Relaxed structures: amorphous SiO2/HfO2 with an oxide layer of 75% Ba and 25% Mo

Each slab has the added oxide between SiO2 below and HfO2 above. Learned potentials melted, quenched and relaxed it. DFT then relaxed only its middle, for up to 12 steps.

A slab (Ba6Hf24Mo2O108Si24), relaxed in r2SCAN:
164
Lattice="10.5 0 0 0 10.5 0 0 0 30" pbc="T T F"
O 6.786 10.088 5.243
O 9.535 0.22 5.448
O 4.285 0.281 5.436
O 1.712 0.873 5.371
O 4.627 8.132 5.502
O 4.343 5.45 5.749
O 7.779 2.079 5.802
O 3.583 2.873 5.795
O 2.183 6.984 5.817
Si 5.308 9.598 5.853
Si 8.001 0.454 5.981
Si 3.167 1.306 6.003
O 9.868 6.897 6.127
Si 0.483 0.132 6.183
Si 3.774 6.914 6.213
O 8.024 4.979 6.394
O 0.832 9.074 6.456
Si 4.42 4.039 6.577
Si 0.841 7.464 6.605
Si 7.532 3.424 6.726
O 5.934 3.531 6.784
Si 8.569 6.41 7.016
O 7.524 7.674 7.258
O 5.565 9.463 7.45
O 7.997 10.326 7.51
O 0.487 0.898 7.629
O 3.092 1.121 7.609
O 3.866 6.94 7.858
Si 7.041 9.083 8.012
O 8.294 2.97 8.077
O 3.903 4.361 8.091
O 1.005 6.893 8.129
O 9.058 6.115 8.527
Si 1.804 0.98 8.574
Si 3.947 5.738 8.965
O 2.184 9.985 9.16
Si 10.384 6.736 9.293
O 6.686 1.27 9.648
Si 7.744 2.597 9.624
O 2.475 5.556 9.575
O 6.809 9.131 9.632
O 1.715 2.027 9.777
O 10.255 8.201 10.012
O 9.166 2 10.204
O 4.866 5.891 10.28
Si 3.084 9.575 10.436
O 4.473 10.476 10.441
Si 6.105 10.466 10.373
O 7.051 3.681 10.527
O 0.233 5.792 10.585
O 3.742 8.118 10.564
Si 1.764 5.397 10.974
Si 1.856 2.347 11.376
Si 0.263 8.932 11.42
O 9.719 10.194 11.435
Si 4.165 6.857 11.5
O 1.817 9.548 11.528
Si 9.559 1.298 11.574
O 1.818 3.932 11.555
O 6.655 10.278 11.918
O 2.7 6.251 12.006
O 0.494 1.808 12.132
O 3.12 1.772 12.134
Ba 7.722 7.658 12.163
Ba 5.178 3.581 12.41
O 8.421 1.603 12.682
O 5.246 6.827 12.654
O 10.458 8.014 12.666
Si 7.21 0.665 13.203
O 3.156 8.444 13.84
O 6.087 1.512 13.915
Ba 1.918 0.38 14.016
O 7.964 10.01 14.16
O 1.814 4.34 14.482
O 8.308 6.812 14.532
Ba 0.578 6.521 14.705
O 6.07 8.286 14.895
Mo 4.249 8.335 15.179
O 9.918 1.114 15.325
O 4.44 4.019 15.273
Si 2.789 3.65 15.509
Si 7.25 7.274 15.622
O 2.788 2.036 15.688
Mo 9.005 10.221 15.722
O 10.318 9.085 15.854
O 3.933 9.861 15.97
O 3.661 7.01 16.191
O 6.323 6.14 16.252
Ba 5.43 1.662 16.434
O 7.903 8.123 16.844
Hf 4.809 5.13 16.947
O 7.892 0.382 17.035
O 2.736 4.395 16.992
O 6.183 3.895 17.733
Ba 2.099 0.572 17.939
O 0.837 2.733 18.59
O 3.69 2.555 18.749
O 9.068 5.788 18.726
O 1.193 8.849 18.715
O 3.96 5.812 18.772
O 3.85 9.069 18.767
O 1.324 5.903 18.871
Hf 8.064 7.641 18.877
O 9.198 9.403 18.853
O 8.551 2.39 18.978
Hf 2.256 4.048 19.019
Hf 7.676 4.269 19.125
Hf 7.858 0.416 19.172
Hf 2.507 7.525 19.284
O 6.651 6.249 19.435
O 5.93 0.926 19.475
O 6.77 9.054 19.632
O 0.826 0.644 20.319
Hf 10.274 2.39 20.302
Hf 4.925 9.51 20.292
Hf 4.779 2.347 20.363
Hf 10.411 5.832 20.403
Hf 0.06 9.302 20.379
O 6.182 3.896 20.459
Hf 5.058 5.673 20.466
O 0.962 4.081 20.687
O 9.072 7.569 20.738
O 3.635 4.144 20.828
O 8.931 4.21 20.833
O 4.03 7.564 20.836
O 3.804 0.61 20.907
O 8.836 0.605 20.887
O 1.207 7.548 20.858
O 4.899 2.358 22.519
O 10.15 2.354 22.515
O 4.899 5.857 22.517
O 10.148 5.853 22.515
O 4.899 9.355 22.518
O 10.148 9.353 22.516
O 2.37 2.354 22.714
O 7.621 2.354 22.712
O 2.371 5.856 22.712
O 7.62 5.854 22.711
O 2.371 9.356 22.713
O 7.62 9.354 22.711
Hf 3.483 0.605 23.002
Hf 8.733 0.604 22.998
Hf 3.484 4.107 23.002
Hf 8.734 4.104 22.998
Hf 3.485 7.606 23
Hf 8.733 7.605 22.998
Hf 0.896 2.354 24.101
Hf 6.148 2.354 24.103
Hf 0.896 5.853 24.101
Hf 6.147 5.853 24.102
Hf 0.897 9.353 24.102
Hf 6.147 9.353 24.102
O 2.042 0.604 24.525
O 4.85 0.607 24.476
O 7.292 0.604 24.524
O 10.099 0.607 24.473
O 2.04 4.104 24.523
O 4.85 4.111 24.477
O 7.292 4.103 24.523
O 10.1 4.106 24.474
O 2.042 7.604 24.525
O 4.85 7.607 24.477
O 7.293 7.603 24.521
O 10.099 7.605 24.473

A slab (Ba6Hf24Mo2O108Si24), relaxed in r2SCAN:
164
Lattice="10.5 0 0 0 10.5 0 0 0 30" pbc="T T F"
O 10.209 9.089 5.366
O 5.078 9.391 5.431
O 7.659 10.104 5.356
O 9.969 1.146 5.453
O 5.818 1.536 5.471
O 4.571 6.675 5.547
O 2.568 8.235 5.566
O 1.618 2.688 5.716
Si 6.171 0 5.932
O 4.926 4.071 5.918
Si 9.177 10.267 5.886
O 2.42 5.132 5.957
Si 4.148 8.184 6.02
O 7.561 3.459 6.105
Si 1.2 8.951 6.08
O 1.77 10.483 6.092
Si 0.911 1.338 6.222
Si 6.017 2.934 6.31
Si 4.015 5.354 6.335
Si 1.333 4.062 6.551
O 10.188 4.301 6.558
Si 8.727 3.839 7.195
O 0.701 8.116 7.384
O 9.097 10.41 7.526
O 6.209 0.022 7.562
O 4.386 8.223 7.643
O 0.667 1.459 7.822
O 5.759 2.565 7.881
O 4.184 5.686 7.944
O 1.819 3.884 8.072
O 8.077 5.046 8.056
O 8.884 2.545 8.168
Si 9.695 1.157 8.412
Si 5.887 1.155 8.672
Si 4.749 7.035 8.703
O 6.361 6.863 8.913
Si 0.97 7.788 8.919
O 1.591 6.199 9.167
Si 7.248 5.596 9.295
O 2.111 8.82 9.415
O 4.522 0.8 9.533
Si 2.158 4.651 9.497
O 6.999 1.29 9.825
O 6.22 4.481 9.77
O 9.718 1.006 10.021
O 10.293 7.834 10.034
O 3.669 4.59 10.225
O 4.126 7.363 10.153
O 8.199 6.058 10.511
O 1.427 3.697 10.589
O 9.174 3.607 10.687
Si 2.919 8.308 10.731
Si 5.112 4.391 10.944
Si 4.064 0.58 11.107
Si 9.482 2.099 11.208
Si 6.569 1.686 11.345
O 3.62 9.56 11.439
O 2.918 1.635 11.52
O 5.526 2.903 11.489
Si 8.964 5.004 11.486
Si 0.22 7.351 11.566
O 1.876 7.47 11.67
O 10.378 5.744 11.803
O 5.563 0.526 11.921
Si 1.785 2.805 11.942
O 8.056 1.707 12.033
O 0.982 10.079 12.122
O 0.246 2.152 12.206
O 5.466 5.376 12.173
O 8.017 4.685 12.736
O 9.921 8.069 12.736
Ba 7.358 8.733 12.813
O 2.259 3.608 13.208
Si 6.562 5.181 13.451
Mo 0.407 9.854 13.714
O 9.188 10.305 13.927
O 6.835 6.638 14.06
O 6.153 3.986 14.415
Ba 1.038 5.74 14.579
O 1.254 8.517 14.702
O 1.298 0.539 14.774
Ba 8.214 2.267 14.773
O 6.72 9.551 15.284
O 4.033 0.478 15.394
Ba 3.804 3.192 15.357
O 9.372 4.276 15.4
O 3.384 5.782 15.751
Hf 2.408 9.752 16.041
O 4.254 8.732 16.238
Mo 5.538 10.36 16.288
O 6.197 1.53 16.381
Ba 7.511 6.933 16.588
O 1.401 3.984 16.849
O 10.098 6.492 16.887
Hf 3.733 6.992 17.154
Hf 9.875 4.351 17.256
O 1.974 8.118 17.38
O 2.252 0.232 17.679
O 9.539 2.493 18.011
O 5.819 9.902 18.044
O 5.365 6.3 18.12
O 8.08 4.974 18.177
O 3.839 2.82 18.496
Hf 0.513 7.108 18.521
O 0.029 9.221 18.468
Hf 2.192 4.187 18.633
O 2.771 6.085 18.745
Ba 6.849 2.42 18.83
O 0.327 5.129 19.094
Hf 2.058 9.621 19.317
O 3.698 8.318 19.447
O 8.999 7.364 19.621
O 8.71 0.559 19.912
Hf 10.037 2.073 19.899
O 1.526 2.776 19.937
Hf 4.686 6.033 20
Hf 5.199 9.499 20.041
Hf 8.267 5.442 20.078
O 3.488 0.305 20.195
Hf 9.589 9.303 20.161
Hf 3.537 2.323 20.386
O 8.892 3.655 20.421
O 6.327 4.717 20.385
O 1.008 8.017 20.44
O 0.76 0.352 20.498
O 3.555 4.38 20.49
O 6.045 0.724 20.594
O 6.066 7.664 20.554
O 4.89 2.402 22.163
O 10.139 2.4 22.159
O 4.893 5.901 22.163
O 10.144 5.903 22.162
O 4.893 9.403 22.164
O 10.142 9.405 22.162
O 2.168 2.402 22.361
O 7.418 2.401 22.359
O 2.171 5.9 22.36
O 7.421 5.901 22.357
O 2.171 9.402 22.36
O 7.419 9.402 22.366
Hf 1.057 0.65 22.645
Hf 6.307 0.651 22.649
Hf 1.057 4.151 22.646
Hf 6.306 4.151 22.646
Hf 1.059 7.651 22.646
Hf 6.308 7.651 22.648
Hf 8.894 2.4 23.747
Hf 3.645 5.9 23.749
Hf 8.893 5.9 23.747
Hf 3.644 9.401 23.749
Hf 3.642 2.401 23.75
Hf 8.897 9.4 23.75
O 4.941 0.653 24.121
O 10.192 0.652 24.119
O 4.94 4.15 24.119
O 10.189 4.151 24.117
O 4.941 7.649 24.12
O 10.191 7.652 24.118
O 2.499 0.652 24.172
O 7.751 0.653 24.174
O 2.498 4.152 24.175
O 7.749 4.151 24.17
O 7.75 7.648 24.174
O 2.501 7.652 24.171

A slab (Ba6Hf24Mo2O108Si24), relaxed in r2SCAN:
164
Lattice="10.5 0 0 0 10.5 0 0 0 31" pbc="T T F"
O 7.376 3.233 5.495
O 6.539 0.26 5.903
Si 7.037 1.801 6.28
O 9.09 5.178 6.395
O 6.461 5.6 6.449
Si 7.638 4.477 6.536
O 8.537 1.467 6.808
O 4.227 7.091 6.909
O 10.352 9.984 6.864
O 5.668 2.308 7.02
O 6.605 8.215 6.967
O 0.634 2.072 7.088
O 10.481 7.232 7.123
Si 6.073 9.755 7.119
Si 5.798 6.813 7.278
O 4.453 9.65 7.256
Si 9.944 0.983 7.394
O 2.06 8.692 7.39
O 3.15 3.108 7.485
O 0.946 4.693 7.497
Si 10.15 5.696 7.52
Si 0.469 8.68 7.64
Si 3.575 8.362 7.726
Si 1.544 3.213 7.826
O 7.687 3.846 8.034
Si 4.573 2.698 8.146
O 6.627 10.364 8.535
O 5.784 6.479 8.885
O 9.738 0.863 8.995
O 9.519 5.755 9.014
O 4.537 1.378 9.102
O 5.279 3.87 9.06
O 0.088 8.867 9.222
O 3.736 7.984 9.315
O 1.504 2.949 9.414
Si 6.876 3.673 9.418
Si 5.978 0.838 9.667
O 6.968 2.118 9.928
Si 4.799 6.974 10.126
Si 10.339 10.295 10.058
O 1.221 0.52 10.529
O 7.615 4.565 10.521
Si 8.865 5.685 10.49
O 8.196 7.126 10.733
Si 1.637 2.079 10.762
O 3.897 5.96 10.943
O 5.745 0.058 11.036
O 5.75 7.769 11.192
O 3.16 2.051 11.305
Ba 1.528 7.042 11.433
O 9.503 9.979 11.375
O 9.873 5.295 11.635
O 0.804 2.809 11.964
Si 7.142 7.371 11.964
Si 6.035 0.439 12.583
O 7.617 0.704 12.753
Si 3.571 1.764 12.838
O 7.774 8.621 12.779
Si 8.719 9.942 12.838
O 5.2 1.84 12.893
O 6.908 6.092 12.908
O 1.901 5.175 13.031
Si 1.408 3.702 13.226
Ba 8.276 3.848 13.171
O 3.261 8.131 13.174
O 3.046 0.321 13.366
O 5.408 9.787 13.51
Ba 4.364 5.86 13.565
O 2.758 2.851 13.744
Si 3.841 9.432 13.857
O 9.582 10.066 14.144
O 0.231 3.514 14.355
O 7.309 2.087 15.114
O 3.699 9.456 15.466
O 4.516 2.222 15.69
Ba 2.202 1.084 16.011
Si 0.011 3.61 16.002
O 9.252 4.605 16.238
Mo 6.107 2.509 16.315
O 6.203 9.275 16.41
Ba 8.541 10.392 16.504
O 10.286 2.128 16.57
O 1.378 4.301 16.566
O 6.336 4.253 16.694
Mo 4.675 9.178 17.234
O 3.575 7.735 17.339
O 3.972 0.211 17.743
O 6.55 1.537 17.715
Hf 7.983 4.93 17.736
O 7.279 6.711 17.715
Si 2.099 4.249 18.055
O 2.544 2.673 18.161
O 3.259 5.304 18.251
O 5.324 8.487 18.962
O 8.061 3.424 19.156
O 0.971 4.651 19.196
Ba 0.031 1.886 19.308
Hf 3.631 7.015 19.267
O 1.919 0.127 19.482
O 8.394 0.552 19.505
O 8.749 5.781 19.547
O 1.664 7.636 19.486
O 8.855 8.367 19.468
Hf 3.476 1.517 19.684
O 5.387 5.971 19.673
Hf 7.066 7.189 19.697
O 5.272 0.504 19.805
O 5.002 3.026 19.837
Hf 6.83 1.825 19.976
Hf 10.365 7.098 20.008
O 2.454 2.739 20.839
O 3.588 8.378 20.978
Hf 8.608 4.383 21.138
Hf 5.267 4.564 21.102
Hf 1.769 9.534 21.113
Hf 8.754 9.812 21.078
Hf 1.508 4.339 21.217
O 6.922 8.564 21.173
Hf 5.192 9.609 21.188
O 10.239 3.316 21.331
O 3.369 5.466 21.405
O 10.487 8.483 21.386
O 6.955 3.256 21.462
O 7.01 5.838 21.535
O 3.441 0.407 21.602
O 10.449 0.427 21.556
O 7.003 0.564 21.647
O 10.424 5.839 21.581
O 8.683 4.615 23.246
O 1.681 9.861 23.249
O 5.189 9.863 23.247
O 8.68 9.864 23.25
O 1.687 4.61 23.253
O 5.18 4.611 23.251
O 1.682 1.886 23.449
O 5.186 1.887 23.443
O 8.684 1.891 23.434
O 1.686 7.136 23.445
O 5.184 7.138 23.441
O 8.683 7.139 23.442
Hf 3.433 0.774 23.732
Hf 6.936 0.771 23.732
Hf 10.431 0.774 23.733
Hf 3.434 6.021 23.737
Hf 6.932 6.023 23.732
Hf 10.433 6.025 23.732
Hf 1.683 3.359 24.837
Hf 5.185 3.356 24.834
Hf 8.683 3.358 24.828
Hf 1.684 8.608 24.832
Hf 5.185 8.607 24.832
Hf 8.682 8.608 24.833
O 3.433 4.649 25.211
O 6.932 4.648 25.202
O 10.432 4.651 25.204
O 3.434 9.901 25.201
O 6.933 9.9 25.208
O 10.428 9.901 25.205
O 3.435 2.208 25.26
O 6.938 2.207 25.257
O 10.429 2.21 25.26
O 3.435 7.46 25.26
O 6.932 7.457 25.259
O 10.433 7.459 25.258

A slab (Ba6Hf24Mo2O108Si24), relaxed in r2SCAN:
164
Lattice="10.5 0 0 0 10.5 0 0 0 30" pbc="T T F"
O 6.931 1.698 5.238
O 6.355 4.455 5.468
O 7.755 9.486 5.463
O 8.863 3.273 5.587
O 6.727 7.056 5.737
O 9.401 7.14 5.825
Si 7.271 3.165 5.882
Si 6.895 0.259 6.04
O 5.298 10.439 6.042
O 0.881 2.665 6.075
Si 8.002 7.991 6.124
O 4.234 6.1 6.152
Si 5.842 5.8 6.283
O 1.516 6.285 6.291
O 3.029 1.208 6.66
Si 10.006 3.238 6.724
O 3.01 3.944 6.683
Si 10.464 6.344 6.832
Si 2.876 5.554 6.876
Si 2.219 2.569 6.994
Si 4.367 0.51 7.246
O 10.113 4.796 7.17
O 7.133 3.147 7.495
O 7.339 0.576 7.599
O 8.03 8.326 7.709
O 6.109 5.636 7.87
O 9.803 2.257 8.043
O 5.075 1.674 8.148
O 4.183 9.731 8.208
O 10.271 7.116 8.255
Si 6.678 1.872 8.366
O 2.779 5.827 8.476
O 1.797 2.549 8.574
O 0.574 0.201 8.883
Si 8.895 7.682 8.914
O 1.6 8.392 8.948
Si 0.441 1.789 9.077
Si 6.49 6.172 9.334
O 5.925 7.712 9.309
Si 2.385 7.084 9.514
Si 4.809 8.854 9.519
O 8.074 6.475 9.602
Si 0.584 9.35 9.791
O 6.828 2.352 9.878
O 9.513 8.785 9.929
O 3.65 7.901 10.152
O 6.034 4.996 10.339
O 0.256 2.127 10.629
O 5.402 9.941 10.615
O 1.503 6.411 10.683
Si 6.089 3.439 10.916
O 1.043 9.639 11.271
O 4.691 2.946 11.483
Ba 3.007 0.719 11.557
O 0.297 4.426 11.886
Si 0.307 2.817 12.113
O 7.236 3.448 12.088
Si 1.226 5.719 12.102
Si 6.125 10.19 12.134
O 7.444 0.7 12.172
O 6.79 8.715 12.527
O 2.683 5.432 12.816
Si 7.801 2.177 12.916
O 9.463 2.235 12.868
O 1.583 2.404 12.957
O 4.622 7.324 13.038
Ba 9.666 9.422 12.983
O 5.027 0.251 13.124
O 0.439 6.722 13.12
Si 6.087 7.723 13.663
Si 3.551 6.407 13.835
O 6.919 6.285 13.863
Ba 3.958 3.125 14.015
O 1.775 10.094 14.044
O 7.343 2.246 14.428
O 2.47 7.397 14.578
O 9.157 4.728 14.749
Si 0.873 6.981 14.699
O 4.285 5.502 14.917
O 6.08 8.448 15.058
O 10.392 8.13 15.187
Mo 7.813 5.573 15.379
O 8.946 10.412 15.515
O 2.304 1.704 15.702
Ba 10.071 2.312 15.671
O 0.873 5.687 15.653
Mo 2.308 10.453 15.655
Ba 6.327 0.454 15.904
O 3.917 9.915 16.019
O 8.337 6.976 16.228
O 7.238 4.516 16.703
Ba 4.486 7.405 16.79
Hf 9.202 8.975 16.773
O 1.221 9.697 16.888
O 7.349 9.219 17.611
O 1.97 3.938 17.729
Hf 0.92 5.558 17.653
O 2.215 7.048 18.079
O 9.432 2.284 18.288
O 9.584 5.024 18.338
O 10.09 7.491 18.323
O 6.445 2.453 18.355
O 9.782 10.101 18.435
Hf 8.052 3.658 18.639
O 6.125 7.069 18.706
O 2.747 1.568 18.79
Hf 0.951 9 18.884
O 2.904 9.014 19.427
Hf 6.765 8.95 19.441
Hf 2.468 3.446 19.569
O 5.194 10.302 19.698
O 3.985 5.12 19.785
O 1.227 5.344 19.849
Hf 9.719 1.094 19.909
O 7.718 5.168 20.036
Hf 9.559 6.365 19.986
O 7.814 0.099 20.076
Hf 6.235 1.503 20.06
Hf 2.725 6.849 20.054
Hf 3.083 0.373 20.213
Hf 5.815 5.925 20.212
O 0.984 0.007 20.261
O 8.037 2.582 20.511
O 8.072 7.764 20.526
O 4.387 2.362 20.598
O 0.916 2.629 20.558
O 0.838 7.72 20.569
O 4.602 7.555 20.665
O 2.717 1.245 22.204
O 6.22 1.246 22.203
O 9.716 1.239 22.201
O 2.712 6.494 22.202
O 6.218 6.496 22.199
O 9.721 6.489 22.2
O 2.718 3.77 22.392
O 6.217 3.771 22.39
O 9.717 3.765 22.396
O 2.718 9.02 22.393
O 6.217 9.022 22.391
O 9.719 9.016 22.393
Hf 0.968 2.651 22.685
Hf 4.467 2.655 22.685
Hf 7.966 2.652 22.686
Hf 0.967 7.9 22.686
Hf 4.466 7.906 22.682
Hf 7.966 7.903 22.681
Hf 2.717 5.238 23.784
Hf 6.218 5.239 23.781
Hf 9.718 5.237 23.784
Hf 2.718 10.487 23.785
Hf 6.218 10.488 23.784
Hf 9.717 10.485 23.784
O 0.965 1.277 24.156
O 4.468 1.279 24.156
O 7.968 1.279 24.16
O 0.969 4.086 24.211
O 4.468 4.089 24.21
O 7.964 4.089 24.211
O 0.965 6.527 24.161
O 4.466 6.53 24.152
O 7.967 6.53 24.152
O 0.968 9.336 24.212
O 4.469 9.337 24.212
O 7.966 9.337 24.207

A slab (Ba6Hf24Mo2O108Si24), relaxed in r2SCAN:
164
Lattice="10.5 0 0 0 10.5 0 0 0 30" pbc="T T F"
O 0.493 5.216 5.111
O 2.573 7.153 5.299
O 10.473 7.84 5.554
O 10.097 2.412 5.715
Si 1.056 6.641 5.737
O 5.292 7.533 5.819
O 3.752 9.564 5.851
O 7.954 8.522 5.965
Si 0.107 3.94 6.104
O 7.368 5.939 6.179
Si 3.743 7.962 6.152
O 5.491 1.182 6.318
Si 6.806 7.455 6.435
O 10.063 10.273 6.441
Si 9.496 8.738 6.507
O 2.925 1.389 6.59
Si 4.159 0.345 6.744
Si 9.605 1.288 6.823
O 1.523 3.655 6.807
O 8.011 1.134 6.851
O 6.892 3.44 6.972
O 9.396 4.462 7.041
Si 6.64 1.864 7.249
Si 7.82 4.749 7.205
O 1.114 6.364 7.329
Si 2.595 2.684 7.481
O 3.295 7.754 7.716
O 3.906 3.559 7.8
O 6.683 7.696 8.046
O 9.544 8.254 8.068
O 10.08 1.79 8.317
O 5.128 5.672 8.268
O 4.412 10.347 8.28
Si 2.109 6.927 8.461
O 7.615 5.301 8.723
O 1.035 10.169 8.727
O 6.284 1.548 8.814
O 2.072 2.208 8.917
Si 4.027 4.717 8.921
Si 6.416 6.373 8.931
Si 0.822 1.213 9.21
Si 0.093 8.891 9.159
O 2.728 5.663 9.262
Si 5.276 0.489 9.537
O 1.236 7.773 9.54
O 4.329 4.069 10.348
O 9.673 9.418 10.356
O 4.34 1.427 10.503
O 6.124 6.671 10.455
O 6.03 9.962 10.517
O 0.492 1.154 10.812
O 8.472 1.179 11.244
Si 4.816 2.802 11.225
O 6.432 2.916 11.346
Si 9.737 0.195 11.367
Ba 3.404 7.158 11.941
Si 7.396 1.924 12.219
Si 6.159 9.733 12.185
Ba 7.216 5.924 12.547
O 7.56 8.918 12.525
O 4.115 2.935 12.671
O 4.88 9.001 12.728
O 6.451 0.755 12.819
O 9.95 10.062 12.818
O 1.078 5.953 12.87
Ba 1.403 3.341 12.989
O 4.801 5.476 13.058
O 8.187 2.949 13.165
O 9.423 7.467 13.425
Si 8.857 9.024 13.579
Si 4.455 4.125 13.853
Si 10.454 6.287 13.948
O 9.449 4.948 14.127
Si 9.037 3.372 14.534
O 5.832 3.687 14.61
O 10.319 2.459 14.653
O 3.101 4.191 14.682
O 8.594 9.523 15.025
O 0.558 6.726 15.39
O 8.047 3.222 15.794
O 4.5 2.527 16.445
Mo 6.176 3.114 16.478
Ba 9.287 0.656 16.844
O 8.708 6.797 16.845
Ba 3.199 0.24 17.088
Ba 3.178 4.672 17.219
Mo 10.36 6.826 17.19
O 6.017 4.611 17.391
O 6.705 1.697 17.457
O 0.583 8.457 17.539
O 1.176 1.447 17.584
O 0.602 5.218 17.615
O 2.18 3.448 19.314
O 10.061 6.831 19.297
O 2.204 10.194 19.33
O 7.399 10.237 19.337
O 4.878 10.294 19.282
O 4.869 3.277 19.386
O 2.089 6.778 19.368
O 4.853 6.799 19.352
O 7.335 6.836 19.382
O 10.157 10.343 19.401
Hf 0.97 1.607 19.545
O 7.372 3.317 19.452
O 10.162 3.288 19.482
Hf 6.254 1.548 19.681
Hf 6.228 5.052 19.713
Hf 0.972 8.585 19.717
Hf 0.907 5.026 19.776
Hf 6.235 8.542 19.793
Hf 3.551 3.306 20.906
Hf 8.788 3.274 20.937
Hf 3.521 6.79 20.896
Hf 8.75 6.812 20.915
Hf 3.567 10.302 20.893
Hf 8.827 10.319 20.916
O 2.457 1.557 21.007
O 7.657 1.514 21.139
O 2.413 5.056 21.203
O 7.663 5.08 21.168
O 2.436 8.545 21.172
O 7.655 8.555 21.22
O 4.973 1.513 21.331
O 4.962 5.054 21.334
O 10.197 8.528 21.33
O 4.962 8.571 21.349
O 10.175 1.529 21.374
O 10.165 5.118 21.367
O 3.801 3.308 23.042
O 9.053 3.302 23.032
O 3.801 6.804 23.043
O 9.05 6.801 23.033
O 3.801 10.304 23.04
O 9.052 10.301 23.036
O 1.083 3.299 23.236
O 6.332 3.3 23.228
O 1.082 6.802 23.238
O 6.328 6.798 23.234
O 1.081 10.3 23.24
O 6.331 10.3 23.226
Hf 5.216 1.55 23.518
Hf 10.469 1.55 23.521
Hf 5.214 5.048 23.525
Hf 10.469 5.05 23.518
Hf 10.468 8.55 23.521
Hf 5.216 8.55 23.52
Hf 2.554 3.3 24.629
Hf 7.804 3.298 24.617
Hf 2.554 6.801 24.63
Hf 7.805 6.797 24.619
Hf 2.555 10.3 24.628
Hf 7.802 10.298 24.618
O 6.658 1.548 25.041
O 3.852 1.554 24.994
O 9.1 1.553 24.992
O 6.659 5.046 25.047
O 9.1 5.048 24.989
O 1.408 5.051 25.049
O 3.851 5.051 25.004
O 9.101 8.547 24.992
O 3.853 8.553 24.998
O 6.66 8.551 25.042
O 1.409 1.551 25.053
O 1.41 8.551 25.052

A slab (Ba6Hf24Mo2O108Si24), relaxed in r2SCAN:
164
Lattice="10.5 0 0 0 10.5 0 0 0 30" pbc="T T F"
O 1.396 0.926 5.277
O 4.021 1.155 5.319
O 2.792 8.955 5.324
O 6.609 2.054 5.472
O 0.823 3.657 5.582
Si 2.76 0.124 5.737
O 9.337 1.757 5.724
O 4.731 3.863 5.847
O 4.261 6.503 5.774
Si 0.438 2.083 5.967
Si 5.057 2.26 6.005
O 1.676 6.366 6.171
Si 2.963 7.455 6.154
O 9.622 5.495 6.383
Si 7.914 2.068 6.477
Si 0.707 5.04 6.521
Si 5.08 5.308 6.572
O 6.716 5.609 6.585
O 8.079 3.522 7.181
Si 8.201 5.135 7.154
O 2.84 0.066 7.356
O 0.707 1.94 7.549
O 5.08 1.998 7.618
O 3.342 8.028 7.631
O 7.493 1.018 7.668
O 5.368 9.921 7.931
O 1.086 4.467 8.033
O 4.499 5.243 8.101
Si 3.788 9.513 8.125
Si 6.01 0.874 8.347
O 8.447 5.785 8.611
Si 0.792 3.009 8.752
O 6.176 7.102 8.979
O 8.48 8.47 9.116
O 0.564 9.089 9.194
Si 5.168 5.91 9.444
Si 7.746 7.054 9.395
O 9.847 3.047 9.544
O 3.262 9.421 9.652
O 1.904 2.626 9.777
O 5.914 1.099 9.944
Si 9.619 9.331 9.911
O 9.427 0.419 9.966
Si 1.82 8.896 10.195
O 6.022 4.881 10.434
O 4.034 6.434 10.408
Si 9.425 1.906 10.612
O 1.727 7.318 10.646
O 7.793 6.686 10.979
O 7.936 2.183 11.086
Ba 3.729 3.033 11.159
Si 6.594 1.341 11.448
O 9.66 8.679 11.387
O 1.628 9.78 11.538
Si 2.959 6.716 11.581
Si 6.921 5.477 11.737
O 10.36 2.099 11.937
Ba 10.32 5.689 11.93
O 4.42 0.099 12.07
O 7.09 10.415 12.086
O 2.527 5.37 12.321
O 5.802 2.297 12.435
O 8.015 4.624 12.48
O 3.386 8.026 12.457
O 5.822 6.085 12.788
Mo 3.087 9.879 12.797
O 2.159 1.264 13.031
Si 9.873 8.867 13.002
Si 0.556 1.313 13.179
O 10.338 10.385 13.371
Si 7.05 9.673 13.544
O 0.22 7.668 13.582
O 5.861 8.581 13.668
O 8.4 8.789 13.689
Si 5.71 7.04 14.13
Ba 7.712 2.799 14.351
O 0.141 2.214 14.504
O 3.23 9.906 14.527
O 6.959 0.267 14.706
Ba 3.243 4.068 14.77
O 4.33 6.753 14.891
O 6.905 6.609 15.188
O 5.638 4.171 15.757
Si 0.589 1.768 16.07
O 0.764 0.18 16.166
O 4.576 1.1 16.261
O 2.133 2.218 16.322
O 8.256 4.657 16.417
Ba 10.137 8.381 16.425
Hf 2.92 0.023 16.582
Mo 6.582 5.359 16.594
O 2.188 8.543 16.572
Hf 6.332 0.294 16.674
O 2.551 5.537 16.653
Hf 3.555 7.19 16.765
O 7.351 1.965 16.992
O 10.107 2.522 17.086
O 4.699 9.138 17.073
O 7.64 9.215 17.136
O 5.485 6.418 17.59
Hf 8.469 3.288 18.11
Ba 1.732 3.867 18.358
O 6.86 4.639 18.471
O 3.044 0.039 18.643
O 9.842 4.62 18.848
O 9.674 10.052 18.848
O 6.197 0.047 18.859
O 3.454 7.446 18.959
Hf 4.603 9.114 19.1
Hf 7.922 9.071 19.076
O 8.635 7.224 19.186
O 8.094 2.197 19.814
O 6.158 7.966 19.816
O 1.075 1.986 19.892
Hf 6.309 5.973 20.062
O 0.837 7.369 20.098
O 4.532 2.132 20.212
Hf 9.818 6.007 20.249
Hf 10.011 0.763 20.317
Hf 2.791 1.017 20.387
Hf 6.332 1.306 20.419
Hf 2.515 6.532 20.523
O 4.512 5.387 20.699
O 1.256 4.981 20.807
O 7.974 5.188 20.9
O 4.432 10.1 20.882
O 1.127 10.225 20.94
O 7.982 10.277 20.862
O 2.805 0.967 22.492
O 6.295 0.968 22.493
O 9.796 0.967 22.49
O 2.803 6.216 22.491
O 6.297 6.218 22.491
O 9.8 6.218 22.49
O 2.802 3.686 22.681
O 6.304 3.688 22.683
O 9.8 3.687 22.679
O 2.799 8.938 22.691
O 6.294 8.937 22.692
O 9.796 8.939 22.694
Hf 1.051 4.801 22.968
Hf 4.552 4.804 22.968
Hf 8.051 4.802 22.97
Hf 1.047 10.049 22.975
Hf 4.547 10.054 22.98
Hf 8.044 10.051 22.977
Hf 2.8 2.215 24.075
Hf 6.3 2.216 24.077
Hf 9.798 2.215 24.073
Hf 2.798 7.462 24.08
Hf 6.294 7.462 24.081
Hf 9.796 7.461 24.08
O 1.048 0.915 24.447
O 8.045 0.916 24.449
O 1.047 6.162 24.446
O 8.048 6.164 24.448
O 4.548 0.919 24.456
O 1.048 3.357 24.493
O 4.55 3.362 24.494
O 8.052 3.36 24.499
O 4.549 6.164 24.45
O 1.047 8.605 24.502
O 4.545 8.609 24.509
O 8.043 8.606 24.504
